Relaxed surfaces of HgLa3 (Pm-3m)

Miller indices refer to the conventional cell with roughly a = 5.1 Å. A slab's termination, or an adsorbate's site, needn't be the most stable one. Unless it was free, the lattice is the bulk crystal's, which may come from another functional.

A (111) slab (5 Hg and 15 La atoms), relaxed in r2SCAN with the first 4 atoms held:
20
Lattice="7.0982 0 0 3.5491 6.1472 0 0 0 27.2313" pbc="T T F"
Hg 0 0 13.616
La 3.549 0 13.616
La 1.775 3.074 13.616
La 5.324 3.074 13.616
La 1.882 1.086 7.805
La 5.217 1.086 7.805
La 3.549 3.975 7.805
Hg 7.098 4.098 8.118
Hg 3.549 2.049 10.671
La 7.098 2.008 10.709
La 5.288 5.143 10.709
La 8.908 5.143 10.709
La 1.739 1.004 16.522
La 5.359 1.004 16.522
La 3.549 4.139 16.522
Hg 7.098 4.098 16.56
Hg 3.549 2.049 19.114
La 7.098 2.173 19.426
La 5.431 5.061 19.426
La 8.766 5.061 19.426

A (100) slab (3 Hg and 9 La atoms), relaxed in r2SCAN with the first 4 atoms held:
12
Lattice="5.0192 0 0 0 5.0192 0 0 0 28.188" pbc="T T F"
Hg 0 0 12.839
La 2.51 2.51 12.839
La 2.51 0 15.349
La 0 2.51 15.349
La 2.51 2.51 7.546
Hg 0 0 8.104
La 2.51 0 10.291
La 0 2.51 10.291
La 2.51 2.51 17.815
Hg 0 0 17.972
La 2.51 0 20.345
La 0 2.51 20.345

A (221) slab (7 Hg and 21 La atoms), relaxed in r2SCAN with the first 10 atoms held:
28
Lattice="7.0982 0 0 3.5491 10.6473 0 0 0 27.3514" pbc="T T F"
Hg 3.549 8.281 12.003
La 7.098 8.281 12.003
La 1.775 5.324 12.839
La 5.324 5.324 12.839
La 3.549 2.366 13.676
Hg 7.098 2.366 13.676
La 5.324 10.056 14.512
La 8.873 10.056 14.512
La 3.549 7.098 15.349
Hg 7.098 7.098 15.349
La 3.548 1.674 8.363
La 3.558 9.942 8.583
Hg 7.109 9.302 9.055
La 5.17 6.61 9.467
La 9.049 6.62 9.459
La 7.109 3.281 9.851
Hg 3.553 3.78 10.557
La 1.607 0.587 11.306
La 5.481 0.6 11.309
La 1.607 4.145 16.045
La 5.481 4.132 16.042
Hg 3.553 0.952 16.795
La 7.109 1.451 17.5
La 5.5 8.759 17.892
La 8.719 8.77 17.884
Hg 3.56 6.078 18.296
La 7.107 5.437 18.768
La 3.548 3.058 18.989

A (211) slab (14 Hg and 42 La atoms), relaxed in r2SCAN with the first 20 atoms held:
56
Lattice="7.0982 0 0 0 17.387 0 0 0 29.9835" pbc="T T F"
La 1.775 2.898 12.943
La 5.324 2.898 12.943
La 1.775 11.591 12.943
La 5.324 11.591 12.943
Hg 0 5.796 13.967
La 3.549 5.796 13.967
Hg 0 14.489 13.967
La 3.549 14.489 13.967
La 1.775 0 14.992
La 5.324 0 14.992
La 1.775 8.693 14.992
La 5.324 8.693 14.992
La 0 2.898 16.016
Hg 3.549 2.898 16.016
La 0 11.591 16.016
Hg 3.549 11.591 16.016
La 1.775 5.796 17.041
La 5.324 5.796 17.041
La 1.775 14.489 17.041
La 5.324 14.489 17.041
La 0 14.043 8.083
Hg 3.549 14.691 8.338
La 1.794 0.05 8.708
La 5.304 0.05 8.708
La 1.794 8.984 9.095
La 5.304 8.984 9.095
La 3.549 11.592 9.458
La 3.549 2.7 9.734
Hg 0 2.703 10.095
Hg 0 11.595 10.053
La 1.722 5.666 10.823
La 5.376 5.666 10.823
La 1.822 14.567 11.086
La 5.276 14.567 11.086
La 0 17.196 11.739
Hg 3.549 0.108 11.844
La 0 8.529 11.932
Hg 3.549 8.623 11.925
Hg 0 8.764 18.059
La 3.549 8.857 18.052
Hg 0 17.279 18.14
La 3.549 0.191 18.244
La 1.727 2.82 18.897
La 5.371 2.82 18.897
La 1.827 11.721 19.16
La 5.271 11.721 19.16
Hg 3.549 5.792 19.931
Hg 3.549 14.684 19.889
La 0 14.687 20.249
La 0 5.795 20.526
La 1.755 8.403 20.888
La 5.343 8.403 20.888
La 1.755 17.337 21.276
La 5.343 17.337 21.276
Hg 0 2.696 21.646
La 3.549 3.344 21.901
